Relaxed point defects in Cs3Ga3Te2S4 (C2/c)

Each is one defect in a periodic cell, named by the atoms that it adds and removes. Nearby atoms may have rearranged, and its site needn't be the most stable one. Unless it was free, the lattice is the bulk crystal's, which may come from another functional.

One S vacancy (Cs18Ga18S23Te12, charge +2), relaxed in r2SCAN:
71
Lattice="0 12.8717 0 11.5546 6.4358 -0.0019 -0.3534 0 -17.1842" pbc="T T T"
Te 1.065 1.398 -16.61
Te 4.678 8.003 -16.634
Te 8.332 14.406 -16.536
Ga 6.984 12.409 -15.828
Cs 10.636 11.081 -15.689
Cs 6.686 4.978 -15.598
Ga 2.844 6.394 -15.646
Ga 10.643 6.454 -15.566
Cs 2.303 10.807 -15.587
S 1.054 7.568 -14.816
S 8.978 7.793 -14.742
S 3.363 5.197 -13.75
S 7.211 11.417 -13.842
S 11.117 18.168 -13.629
Ga 1.637 6.457 -12.9
Cs 1.294 2.077 -12.775
Ga 9.374 6.568 -12.845
Cs 5.344 8.266 -12.814
Cs 9.606 14.967 -12.833
Ga 5.791 12.512 -12.566
S 3.728 11.882 -12.232
S -0.156 5.303 -12.062
S 7.588 5.343 -12.094
S 2.193 7.65 -11.027
S 6.317 13.876 -10.956
S 9.935 7.636 -10.903
Cs 4.513 4.777 -10.214
Ga 0.457 6.441 -10.151
Ga 4.299 12.941 -10.179
Ga 8.147 6.428 -10.134
Cs 0.665 11.175 -10.024
Cs 8.676 10.928 -9.852
Te 2.556 1.678 -9.176
Te 6.306 7.983 -9.098
Te 10.203 14.436 -9.078
Te 4.72 11.323 -8.184
Te 0.949 4.885 -8.07
Te 8.645 17.756 -8.074
Ga 2.948 12.93 -7.092
Ga 6.839 6.453 -7.023
Ga 10.697 12.899 -7.003
Cs 6.595 14.647 -6.956
Cs 2.748 8.19 -6.946
Cs 10.491 8.178 -6.837
S 1.185 11.731 -6.269
S 5.103 5.233 -6.164
S 8.938 11.686 -6.155
S 3.546 14.039 -5.187
S 7.453 7.609 -5.13
S 11.283 14.02 -5.085
Cs 5.724 10.835 -4.488
Cs 1.923 4.485 -4.373
Ga 5.709 6.386 -4.287
Ga 1.807 12.795 -4.336
Ga 9.505 12.839 -4.271
Cs 9.54 17.356 -4.289
S 3.998 7.677 -3.469
S 7.764 14.153 -3.497
S 0.13 1.183 -3.398
S 2.408 11.59 -2.494
S 6.291 5.273 -2.374
S 9.963 11.732 -2.31
Cs 4.647 14.768 -1.915
Cs 0.921 8.242 -1.782
Cs 8.589 8.214 -1.712
Ga 4.545 6.513 -1.571
Ga 8.214 12.986 -1.615
Ga 0.748 12.845 -1.546
Te 6.265 11.401 -0.661
Te 2.691 4.947 -0.589
Te 10.434 17.769 -0.445

One S vacancy (Cs18Ga18S23Te12, charge -2), loosely relaxed in r2SCAN:
71
Lattice="0 12.8717 0 11.5546 6.4358 -0.0019 -0.3534 0 -17.1842" pbc="T T T"
Te 8.325 14.459 -16.792
Te 0.823 1.597 -16.606
Te 4.729 7.825 -16.585
Cs 2.757 11.135 -15.753
Ga 2.847 6.263 -15.648
Ga 10.58 6.405 -15.604
Cs 9.825 11.059 -15.599
Ga 6.054 13.081 -15.501
Cs 6.502 4.585 -15.299
S 1.087 7.499 -14.854
S 8.822 7.531 -14.662
S 11.23 18.053 -13.772
S 3.339 5.083 -13.744
S 7.227 12.045 -13.599
Cs 9.448 14.721 -13.026
Ga 1.652 6.399 -12.929
Cs 5.448 9.062 -12.923
Ga 5.649 13.881 -12.916
Cs 1.506 2.013 -12.812
Ga 9.482 6.335 -12.836
S 3.765 12.209 -12.212
S 7.834 5 -11.981
S -0.097 5.244 -12.011
S 2.297 7.589 -11.089
S 10.057 7.467 -10.931
Cs 4.651 4.517 -10.39
Cs 0.951 11.05 -10.385
S 6.291 14.147 -10.437
Cs 8.306 11.26 -10.279
Ga 0.546 6.44 -10.152
Ga 4.411 12.974 -10.2
Ga 8.285 6.265 -10.125
Te 6.387 7.87 -9.286
Te 2.461 1.543 -9.055
Te 10.314 14.48 -9.112
Te 4.7 11.205 -8.166
Te 1.065 4.955 -8.038
Te 8.702 17.742 -7.93
Ga 6.81 6.474 -7.087
Cs 10.52 8.2 -7.034
Ga 2.98 12.83 -7.047
Ga 10.75 12.926 -7.024
Cs 6.612 14.555 -6.967
Cs 2.743 8.226 -6.827
S 5.038 5.303 -6.234
S 9.047 11.627 -6.223
S 1.235 11.641 -6.128
S 7.337 7.714 -5.225
S 3.615 13.984 -5.137
S 11.258 14.065 -5.087
Cs 5.626 10.899 -4.351
Cs 1.814 4.446 -4.291
Ga 5.641 6.435 -4.346
Ga 1.863 12.802 -4.272
Ga 9.536 12.757 -4.278
Cs 9.473 17.193 -4.213
S 0.151 1.232 -3.471
S 7.732 13.906 -3.521
S 3.907 7.622 -3.42
S 6.297 5.258 -2.506
S 10.161 11.666 -2.387
S 2.417 11.704 -2.344
Cs 8.626 8.162 -1.869
Ga 4.558 6.42 -1.567
Cs 4.896 14.523 -1.57
Ga 8.268 12.753 -1.525
Ga 0.681 12.964 -1.539
Cs 0.745 8.075 -1.419
Te 6.576 11.005 -0.699
Te 2.746 4.793 -0.603
Te 10.405 17.819 -0.541

One S vacancy (Cs18Ga18S23Te12, charge +1, atomic moments summing to 0.5 μB), loosely relaxed in r2SCAN:
71
Lattice="0 12.8717 0 11.5546 6.4358 -0.0019 -0.3534 0 -17.1842" pbc="T T T"
Te 1.013 1.424 -16.639
Te 4.671 7.968 -16.636
Te 8.302 14.41 -16.428
Cs 10.479 11.116 -15.685
Ga 2.838 6.375 -15.631
Ga 10.636 6.421 -15.59
Cs 2.385 10.845 -15.563
Cs 6.672 4.946 -15.549
Ga 6.739 12.568 -15.462
S 1.072 7.573 -14.787
S 8.973 7.744 -14.745
S 3.385 5.204 -13.728
S 7.434 11.248 -13.709
S 11.129 18.129 -13.662
Ga 5.77 12.634 -12.97
Ga 1.659 6.463 -12.873
Cs 1.345 2.058 -12.83
Ga 9.408 6.54 -12.847
Cs 5.397 8.331 -12.822
Cs 9.549 14.917 -12.803
S 3.785 11.786 -12.309
S 7.629 5.321 -12.072
S -0.112 5.284 -12.028
S 6.258 13.958 -11.216
S 2.214 7.634 -10.985
S 9.977 7.618 -10.911
Cs 4.571 4.762 -10.255
Ga 4.386 12.911 -10.35
Cs 8.528 11.03 -10.155
Ga 0.477 6.417 -10.11
Ga 8.189 6.421 -10.125
Cs 0.752 11.127 -10.114
Te 2.616 1.644 -9.274
Te 6.359 7.997 -9.104
Te 10.211 14.416 -9.046
Te 4.796 11.353 -8.248
Te 0.956 4.872 -8.022
Te 8.669 17.757 -8.048
Ga 3 12.946 -7.166
Ga 6.843 6.46 -7.022
Cs 2.746 8.22 -6.941
Cs 10.435 8.218 -6.928
Ga 10.679 12.874 -6.95
Cs 6.624 14.642 -6.947
S 1.215 11.765 -6.345
S 5.089 5.255 -6.183
S 8.925 11.681 -6.079
S 3.561 14.055 -5.234
S 7.428 7.624 -5.123
S 11.261 14.012 -5.032
Cs 5.674 10.89 -4.383
Ga 1.807 12.819 -4.399
Cs 1.9 4.469 -4.344
Ga 5.682 6.395 -4.293
Cs 9.514 17.355 -4.273
Ga 9.482 12.835 -4.183
S 0.122 1.197 -3.454
S 3.956 7.658 -3.464
S 7.758 14.134 -3.378
S 2.383 11.608 -2.547
S 6.255 5.255 -2.395
S 9.967 11.742 -2.222
Cs 4.635 14.717 -1.852
Cs 0.892 8.224 -1.709
Cs 8.564 8.25 -1.676
Ga 4.512 6.484 -1.568
Ga 0.726 12.862 -1.588
Ga 8.204 12.977 -1.451
Te 2.658 4.922 -0.573
Te 6.294 11.425 -0.467
Te 10.418 17.775 -0.492

One S vacancy (Cs18Ga18S23Te12, charge -1, atomic moments summing to 0.5 μB), relaxed in r2SCAN:
71
Lattice="0 12.8717 0 11.5546 6.4358 -0.0019 -0.3534 0 -17.1842" pbc="T T T"
Te 8.343 14.457 -16.667
Te 0.863 1.565 -16.604
Te 4.688 7.856 -16.593
Cs 2.683 11.083 -15.721
Ga 2.83 6.269 -15.643
Ga 10.597 6.396 -15.6
Cs 10.003 11.057 -15.634
Ga 6.3 13.003 -15.456
Cs 6.596 4.735 -15.365
S 1.071 7.495 -14.833
S 8.876 7.57 -14.65
S 11.206 18.015 -13.771
S 3.347 5.083 -13.744
S 7.358 11.77 -13.572
Ga 5.667 13.346 -13.004
Ga 1.652 6.394 -12.914
Cs 5.478 8.866 -12.906
Cs 9.437 14.7 -12.95
Cs 1.427 1.998 -12.807
Ga 9.485 6.334 -12.826
S 3.77 12.069 -12.262
S 7.799 5.032 -11.987
S -0.102 5.241 -11.993
S 2.277 7.592 -11.066
S 10.083 7.431 -10.911
S 6.189 14.17 -10.797
Cs 4.602 4.637 -10.334
Cs 0.922 11.026 -10.35
Ga 4.358 12.97 -10.252
Cs 8.339 11.249 -10.22
Ga 8.286 6.266 -10.113
Ga 0.53 6.434 -10.132
Te 6.431 7.912 -9.256
Te 2.481 1.575 -9.117
Te 10.292 14.482 -9.084
Te 4.738 11.26 -8.219
Te 1.04 4.948 -8.014
Te 8.693 17.739 -7.92
Ga 6.819 6.493 -7.068
Ga 2.995 12.867 -7.082
Cs 6.601 14.568 -7.08
Cs 10.499 8.199 -7.008
Ga 10.732 12.926 -6.992
Cs 2.741 8.261 -6.84
S 5.036 5.328 -6.235
S 1.255 11.675 -6.18
S 8.992 11.674 -6.192
S 7.337 7.731 -5.2
S 3.624 14.016 -5.181
S 11.264 14.048 -5.051
Cs 1.846 4.462 -4.301
Ga 5.634 6.453 -4.337
Cs 5.621 10.93 -4.302
Ga 1.865 12.832 -4.307
Ga 9.512 12.783 -4.251
Cs 9.457 17.214 -4.216
S 0.151 1.247 -3.48
S 7.742 13.979 -3.462
S 3.9 7.649 -3.421
S 6.275 5.276 -2.487
S 2.423 11.721 -2.388
S 10.091 11.673 -2.346
Cs 8.585 8.231 -1.823
Ga 4.525 6.437 -1.569
Ga 0.691 12.969 -1.558
Cs 4.848 14.59 -1.633
Cs 0.742 8.083 -1.484
Ga 8.264 12.827 -1.49
Te 2.708 4.816 -0.602
Te 6.518 11.152 -0.582
Te 10.396 17.839 -0.556

One Te vacancy (Cs18Ga18S24Te11, charge +2), loosely relaxed in r2SCAN:
71
Lattice="0 12.8717 0 11.5546 6.4358 -0.0019 -0.3534 0 -17.1842" pbc="T T T"
Te 8.424 14.43 -16.671
Te 4.822 7.79 -16.584
Ga 6.552 12.833 -15.691
Ga 2.856 6.374 -15.572
Ga 10.308 6.023 -15.479
Cs 2.762 10.942 -15.486
Cs 10.386 11.323 -15.541
Cs 6.133 4.369 -15.381
S 9.335 7.872 -14.857
S 4.754 13.984 -14.855
S 1.146 7.698 -14.817
S 7.14 11.669 -13.806
S 3.316 5.265 -13.61
S 11.098 17.993 -13.65
Ga 1.6 6.592 -12.861
Ga 5.419 12.915 -12.933
Cs 1.588 2.125 -12.79
Ga 9.514 6.67 -12.839
Cs 5.264 8.465 -12.751
Cs 9.204 14.862 -12.765
S 7.614 5.605 -12.222
S -0.185 5.399 -12.07
S 3.669 11.732 -12.052
S 6.047 14.087 -11.072
S 2.177 7.726 -10.97
S 10.076 7.723 -10.939
Cs 8.382 11.178 -10.296
Ga 8.207 6.578 -10.202
Ga 4.308 12.895 -10.173
Cs 4.627 4.76 -10.138
Ga 0.451 6.476 -10.131
Cs 0.802 11.078 -9.997
Te 2.541 1.632 -9.111
Te 6.409 8.107 -9.078
Te 10.172 14.421 -9.037
Te 8.64 4.92 -8.221
Te 1.048 4.926 -8.098
Te 4.775 11.36 -8.07
Ga 6.877 6.476 -7.054
Cs 10.44 8.275 -7.071
Cs 6.652 14.613 -7.056
Ga 10.769 12.865 -7.008
Ga 2.998 12.974 -7.038
Cs 2.833 8.197 -6.875
S 5.141 5.237 -6.22
S 9.044 11.612 -6.172
S 1.191 11.827 -6.177
S 7.495 7.534 -5.107
S 11.374 13.976 -5.079
S 3.62 14.101 -5.107
Cs 5.949 10.848 -4.455
Cs 9.487 17.17 -4.541
Cs 1.98 4.5 -4.358
Ga 5.731 6.311 -4.285
Ga 9.612 12.751 -4.277
Ga 1.885 12.901 -4.319
S 7.87 14.039 -3.519
S 4.016 7.537 -3.373
S 0.125 1.254 -3.328
S 6.317 5.129 -2.411
S 2.391 11.591 -2.447
S 10.094 11.617 -2.348
Ga 0.525 12.559 -1.855
Cs 4.888 14.727 -1.808
Cs 8.431 8.187 -1.683
Cs 0.9 7.989 -1.64
Ga 8.347 12.884 -1.592
Ga 4.584 6.32 -1.506
Te 6.424 11.377 -0.634
Te 10.416 17.666 -0.478
Te 2.716 4.744 -0.416

One Te vacancy (Cs18Ga18S24Te11, charge -2), relaxed in r2SCAN:
71
Lattice="0 12.8717 0 11.5546 6.4358 -0.0019 -0.3534 0 -17.1842" pbc="T T T"
Te 4.518 7.948 -16.732
Te 8.491 14.386 -16.653
Cs 6.917 4.99 -15.732
Cs 2.241 11.122 -15.7
Ga 2.773 6.337 -15.632
Ga 6.661 12.795 -15.649
Ga 11.005 7.002 -15.519
Cs 10.309 10.973 -15.467
S 4.823 13.918 -14.879
S 1.025 7.543 -14.758
S 8.791 7.837 -14.588
S 3.429 5.232 -13.732
S 7.259 11.699 -13.717
S 11.162 18.167 -13.469
Cs 5.637 8.415 -12.995
Cs 9.494 15.033 -12.967
Cs 1.62 1.876 -12.882
Ga 1.676 6.431 -12.871
Ga 5.459 12.891 -12.939
Ga 9.426 6.562 -12.848
S 7.625 5.297 -12.053
S -0.037 5.151 -12.022
S 3.781 11.625 -12.029
S 6.053 14.101 -11.091
S 2.216 7.603 -10.986
S 9.894 7.685 -10.847
Cs 4.586 4.629 -10.356
Cs 8.365 11.071 -10.303
Cs 0.676 11.14 -10.15
Ga 4.36 12.859 -10.177
Ga 0.486 6.37 -10.145
Ga 8.165 6.403 -10.128
Te 2.533 1.569 -9.151
Te 10.153 14.354 -9.179
Te 6.267 7.919 -9.105
Te 4.936 11.402 -8.06
Te 1.017 4.925 -8.011
Te 8.663 17.741 -8.021
Ga 3.036 12.921 -7.05
Ga 6.798 6.407 -7.017
Cs 10.487 8.165 -7.018
Ga 10.682 12.901 -7.043
Cs 2.787 8.23 -6.916
Cs 6.631 14.682 -6.793
S 1.293 11.651 -6.34
S 5.06 5.161 -6.205
S 8.957 11.663 -6.194
S 11.213 14.112 -5.163
S 7.325 7.569 -5.1
S 3.566 14.049 -5.143
Ga 5.616 6.269 -4.287
Ga 1.779 12.757 -4.335
Ga 9.515 12.822 -4.307
Cs 1.701 4.312 -4.241
Cs 5.481 10.846 -4.23
Cs 9.788 17.42 -4.128
S 0.05 1.175 -3.7
S 3.818 7.445 -3.484
S 7.765 14.018 -3.438
S 2.429 11.472 -2.634
S 6.174 5.134 -2.381
S 10.165 11.707 -2.422
Cs 8.77 8.185 -1.809
Ga 4.393 6.316 -1.566
Cs 0.877 8.354 -1.647
Ga 8.383 12.853 -1.553
Cs 4.647 14.502 -1.611
Ga 1.085 13.347 -1.36
Te 2.544 4.769 -0.476
Te 6.61 11.215 -0.533
Te 10.621 18.029 -0.376

One Te vacancy (Cs18Ga18S24Te11, charge +1, atomic moments summing to 0.5 μB), relaxed in r2SCAN:
71
Lattice="0 12.8717 0 11.5546 6.4358 -0.0019 -0.3534 0 -17.1842" pbc="T T T"
Te 4.728 7.814 -16.711
Te 8.468 14.361 -16.618
Ga 10.65 6.277 -15.917
Ga 2.839 6.364 -15.62
Cs 2.762 11.009 -15.578
Cs 10.392 11.217 -15.576
Ga 6.597 12.808 -15.604
Cs 6.311 4.501 -15.48
S 9.245 7.835 -15.089
S 1.16 7.684 -14.8
S 4.824 14.01 -14.778
S -0.239 11.795 -13.94
S 3.376 5.25 -13.68
S 7.17 11.687 -13.691
Ga 9.575 6.665 -13.121
Ga 1.654 6.538 -12.879
Cs 5.327 8.467 -12.897
Cs 9.402 14.935 -12.889
Cs 1.691 2.052 -12.812
Ga 5.434 12.93 -12.838
S 7.749 5.492 -12.362
S -0.12 5.329 -12.088
S 3.705 11.71 -11.966
S 10.078 7.725 -11.16
S 2.216 7.67 -10.978
S 6.004 14.088 -10.947
Ga 8.275 6.543 -10.367
Cs 8.403 11.181 -10.279
Cs 4.612 4.691 -10.189
Ga 0.466 6.442 -10.157
Cs 0.71 11.104 -10.223
Ga 4.286 12.849 -10.049
Te 6.428 8.058 -9.25
Te 10.185 14.429 -9.11
Te 2.471 1.523 -8.949
Te 8.684 4.954 -8.281
Te 0.996 4.92 -8.077
Te 4.765 11.334 -7.932
Ga 6.873 6.495 -7.167
Cs 10.455 8.255 -6.994
Ga 10.714 12.902 -7.029
Cs 6.605 14.666 -6.955
Cs 2.762 8.2 -6.935
Ga 2.949 12.892 -6.814
S 5.113 5.266 -6.358
S 8.976 11.671 -6.193
S 1.192 11.751 -5.867
S 7.442 7.55 -5.197
S 11.297 14.034 -5.111
S 3.585 14.019 -4.898
Ga 5.68 6.302 -4.398
Cs 9.502 17.28 -4.45
Cs 1.83 4.435 -4.311
Cs 5.849 10.829 -4.312
Ga 9.555 12.796 -4.286
Ga 1.835 12.864 -3.971
S 3.951 7.518 -3.484
S 7.825 14.049 -3.45
S 0.159 1.277 -3.021
S 6.219 5.089 -2.532
S 10.096 11.63 -2.393
S 2.365 11.694 -2.037
Cs 0.916 8.137 -1.67
Cs 8.446 8.13 -1.679
Ga 4.517 6.303 -1.612
Ga 8.362 12.861 -1.56
Cs 4.827 14.65 -1.64
Ga 0.514 12.749 -1.268
Te 10.102 17.54 -0.577
Te 2.647 4.768 -0.47
Te 6.508 11.307 -0.532

One Te vacancy (Cs18Ga18S24Te11, charge -1, atomic moments summing to 0.6 μB), relaxed in r2SCAN:
71
Lattice="0 12.8717 0 11.5546 6.4358 -0.0019 -0.3534 0 -17.1842" pbc="T T T"
Te 4.589 7.911 -16.762
Te 8.368 14.403 -16.623
Ga 11.009 6.636 -15.792
Cs 2.434 11.04 -15.706
Cs 6.754 4.906 -15.633
Ga 2.815 6.336 -15.645
Cs 10.261 11.079 -15.551
Ga 6.588 12.778 -15.612
S 9.033 7.754 -14.909
S 1.088 7.57 -14.782
S 4.747 13.877 -14.805
S 3.46 5.229 -13.746
S 7.214 11.675 -13.692
S 11.227 18.136 -13.635
Ga 9.5 6.573 -13.023
Cs 5.657 8.417 -13.013
Cs 9.565 15.023 -13.003
Cs 1.612 1.863 -12.906
Ga 1.706 6.438 -12.887
Ga 5.417 12.851 -12.869
S 7.681 5.37 -12.195
S -0.029 5.177 -12.067
S 3.763 11.563 -11.947
S 9.936 7.754 -11.075
S 2.247 7.587 -10.99
S 5.992 14.059 -11.014
Cs 4.633 4.61 -10.302
Ga 8.225 6.494 -10.263
Cs 0.653 11.114 -10.267
Cs 8.395 11.112 -10.309
Ga 0.496 6.365 -10.167
Ga 4.315 12.799 -10.087
Te 6.335 7.991 -9.193
Te 10.179 14.359 -9.169
Te 2.464 1.475 -9.043
Te 8.722 4.955 -8.15
Te 1.002 4.899 -8.039
Te 4.895 11.377 -7.94
Ga 6.854 6.476 -7.096
Cs 2.783 8.202 -6.993
Ga 10.694 12.89 -7.039
Ga 3.018 12.904 -6.889
Cs 6.654 14.685 -6.865
Cs 10.498 8.213 -6.849
S 5.113 5.214 -6.3
S 8.974 11.658 -6.173
S 1.366 11.628 -5.961
S 11.24 14.098 -5.158
S 7.361 7.597 -5.146
S 3.574 14.13 -5.028
Ga 5.634 6.307 -4.363
Cs 1.731 4.401 -4.268
Ga 9.533 12.826 -4.291
Cs 9.657 17.394 -4.274
Cs 5.42 10.898 -4.165
Ga 1.831 12.913 -4.093
S 0.037 1.263 -3.455
S 3.843 7.482 -3.519
S 7.769 14.03 -3.455
S 6.18 5.146 -2.465
S 10.158 11.733 -2.38
S 2.452 11.894 -2.161
Cs 0.87 8.256 -1.673
Ga 4.415 6.322 -1.615
Cs 8.59 8.062 -1.644
Ga 8.358 12.876 -1.553
Cs 4.803 14.65 -1.549
Ga 0.625 13.177 -1.245
Te 2.555 4.784 -0.5
Te 6.591 11.231 -0.532
Te 10.376 17.683 -0.542

One Cs vacancy (Cs17Ga18S24Te12, charge -1), relaxed in r2SCAN:
71
Lattice="0 12.8717 0 11.5546 6.4358 -0.0019 -0.3534 0 -17.1842" pbc="T T T"
Te 0.803 1.63 -16.706
Te 4.817 7.898 -16.621
Te 8.523 14.308 -16.615
Ga 6.622 12.769 -15.665
Ga 2.947 6.372 -15.588
Ga 10.528 6.543 -15.622
Cs 2.547 11.041 -15.594
Cs 6.647 4.542 -15.31
Cs 10.363 11.21 -15.291
S 8.794 7.774 -14.784
S 4.868 13.987 -14.84
S 1.236 7.596 -14.712
S 7.079 11.516 -13.804
S 3.515 5.185 -13.703
S 11.126 18.299 -13.731
Cs 1.789 1.937 -12.946
Ga 9.376 6.639 -12.879
Ga 5.434 12.851 -12.934
Ga 1.764 6.413 -12.836
Cs 5.399 8.365 -12.844
S 3.682 11.615 -12.08
S 0.12 5.069 -11.978
S 7.625 5.417 -12.045
S 5.961 14.022 -11.051
S 9.958 7.758 -10.964
S 2.323 7.541 -10.922
Cs 0.544 10.98 -10.458
Cs 8.389 11.201 -10.487
Cs 4.637 4.61 -10.177
Ga 8.21 6.532 -10.15
Ga 4.241 12.799 -10.191
Ga 0.56 6.323 -10.112
Te 2.373 1.47 -9.176
Te 10.212 14.312 -9.186
Te 6.376 8.068 -9.088
Te 8.693 4.934 -8.091
Te 1.071 4.894 -7.951
Te 4.837 11.376 -8.049
Ga 2.96 12.908 -7.051
Ga 6.869 6.501 -7.037
Cs 10.458 8.249 -7.005
Cs 2.758 8.254 -6.956
Ga 10.725 12.898 -7.039
Cs 6.667 14.645 -6.968
S 5.116 5.276 -6.22
S 1.244 11.663 -6.182
S 8.972 11.676 -6.2
S 7.445 7.633 -5.115
S 3.536 14.081 -5.148
S 11.263 14.082 -5.127
Cs 5.705 10.894 -4.352
Ga 5.69 6.392 -4.311
Ga 1.813 12.822 -4.305
Ga 9.53 12.823 -4.309
Cs 9.532 17.366 -4.29
Cs 1.8 4.458 -4.237
S 0.061 1.186 -3.484
S 3.969 7.644 -3.452
S 7.797 14.078 -3.481
S 6.264 5.22 -2.443
S 2.384 11.694 -2.403
S 10.087 11.67 -2.422
Cs 4.751 14.691 -1.654
Ga 4.559 6.468 -1.555
Cs 0.844 8.211 -1.64
Cs 8.616 8.254 -1.599
Ga 0.647 12.928 -1.564
Ga 8.343 12.897 -1.569
Te 6.444 11.342 -0.636
Te 2.684 4.95 -0.537
Te 10.382 17.81 -0.491

One Ga vacancy (Cs18Ga17S24Te12, charge -3), relaxed in r2SCAN:
71
Lattice="0 12.8717 0 11.5546 6.4358 -0.0019 -0.3534 0 -17.1842" pbc="T T T"
Te 8.498 14.463 -16.648
Te 4.494 8.34 -16.511
Cs 6.881 5.133 -15.659
Cs 1.788 11.105 -15.668
Ga 2.82 6.528 -15.616
Ga 6.698 12.855 -15.619
Cs 10.364 10.988 -15.441
S 4.903 14.028 -14.805
S 0.951 7.467 -14.677
S 8.768 7.986 -14.454
S 3.5 5.269 -13.82
S 7.3 11.752 -13.699
Cs 1.39 1.655 -13.256
S 11.096 17.96 -13.226
Ga 9.452 6.535 -12.95
Ga 1.713 6.325 -12.855
Cs 5.674 8.448 -12.92
Ga 5.502 12.926 -12.907
Cs 9.259 15.082 -12.914
S 7.515 5.302 -12.131
S 3.807 11.641 -12.056
S 0.162 4.895 -11.938
S 2.261 7.489 -10.957
S 6.079 14.071 -11.001
S 9.865 7.607 -10.79
Cs 4.536 4.534 -10.503
Cs 8.382 10.866 -10.409
Ga 8.107 6.345 -10.223
Ga 4.352 12.828 -10.178
Ga 0.564 6.219 -10.114
Cs 0.711 10.993 -10.106
Te 10.144 14.177 -9.274
Te 2.482 1.503 -9.187
Te 6.151 7.796 -9.149
Te 4.936 11.354 -8.068
Te 8.585 17.662 -8.107
Te 1.074 4.922 -7.87
Cs 10.536 8.039 -7.16
Ga 3.021 12.866 -7.093
Ga 10.673 12.905 -7.052
Ga 6.825 6.416 -7.029
Cs 2.9 8.17 -6.852
Cs 6.568 14.667 -6.896
S 1.341 11.524 -6.342
S 8.947 11.696 -6.169
S 5.228 5.222 -5.896
S 7.491 7.782 -5.301
S 11.131 14.253 -5.252
S 3.485 14.028 -5.178
Ga 1.775 12.658 -4.379
Cs 5.735 11.013 -4.27
Ga 9.507 12.927 -4.329
Cs 9.266 17.4 -4.27
Ga 5.853 6.636 -4.206
Cs 1.526 3.987 -3.965
S 11.463 7.304 -3.697
S 4.112 7.929 -3.465
S 7.723 14.079 -3.457
S 2.468 11.605 -2.515
S 10.182 11.829 -2.446
S 6.531 5.772 -2.205
Cs 0.959 8.288 -1.922
Ga 0.596 12.753 -1.613
Ga 4.645 6.861 -1.496
Ga 8.397 12.954 -1.547
Cs 4.726 14.601 -1.408
Cs 9.028 8.2 -0.973
Te 10.439 17.508 -0.716
Te 2.906 5.12 -0.63
Te 6.641 11.306 -0.539
Te 1.278 1.792 -0.038

One Ga vacancy (Cs18Ga17S24Te12, charge -2, atomic moments summing to 0.6 μB), loosely relaxed in r2SCAN:
71
Lattice="0 12.8717 0 11.5546 6.4358 -0.0019 -0.3534 0 -17.1842" pbc="T T T"
Te 0.808 1.615 -16.93
Te 4.474 8.119 -16.677
Te 8.529 14.521 -16.702
Cs 6.835 5.056 -15.589
Ga 2.775 6.426 -15.61
Ga 6.7 12.955 -15.645
Cs 2.068 11.06 -15.394
Cs 10.272 11.067 -15.413
S 4.919 14.137 -14.85
S 0.974 7.511 -14.712
S 8.773 7.959 -14.57
S 3.468 5.262 -13.776
S 7.312 11.865 -13.724
S 11.095 18.001 -13.261
Cs 1.291 1.738 -13.008
Ga 9.43 6.56 -12.984
Cs 5.727 8.495 -12.977
Ga 1.693 6.387 -12.856
Ga 5.498 13.027 -12.943
Cs 9.258 15.107 -12.887
S 7.512 5.371 -12.133
S 3.816 11.707 -12.116
S 0.049 5.035 -11.989
S 2.243 7.533 -10.955
S 6.06 14.154 -11.032
S 9.845 7.697 -10.881
Cs 4.562 4.603 -10.444
Cs 8.377 10.982 -10.414
Ga 8.136 6.401 -10.215
Ga 4.343 12.886 -10.222
Ga 0.518 6.285 -10.127
Cs 0.734 11.016 -10.127
Te 2.464 1.551 -9.232
Te 10.139 14.248 -9.222
Te 6.228 7.869 -9.096
Te 4.91 11.399 -8.113
Te 8.656 17.681 -8.129
Te 1.04 4.889 -7.946
Cs 10.482 8.085 -7.16
Ga 3.018 12.932 -7.133
Ga 6.854 6.369 -7.03
Ga 10.693 12.89 -7.046
Cs 2.872 8.156 -6.949
Cs 6.652 14.646 -6.919
S 1.323 11.616 -6.334
S 8.979 11.653 -6.165
S 5.182 5.117 -6.076
S 7.468 7.575 -5.16
S 3.522 14.108 -5.226
S 11.202 14.167 -5.199
Ga 1.84 12.762 -4.421
Ga 5.761 6.359 -4.253
Cs 5.753 10.846 -4.278
Ga 9.529 12.871 -4.315
Cs 1.623 4.277 -4.194
Cs 9.44 17.388 -4.159
S 0.013 0.999 -3.617
S 3.968 7.584 -3.501
S 7.742 14.043 -3.477
S 2.534 11.654 -2.561
S 10.185 11.792 -2.41
S 6.339 5.34 -2.276
Cs 0.965 8.265 -1.738
Ga 0.742 12.812 -1.676
Ga 8.403 12.947 -1.559
Ga 4.519 6.506 -1.546
Cs 4.729 14.583 -1.484
Cs 8.907 8.192 -0.987
Te 2.658 4.921 -0.544
Te 6.647 11.322 -0.496
Te 10.677 17.745 -0.405
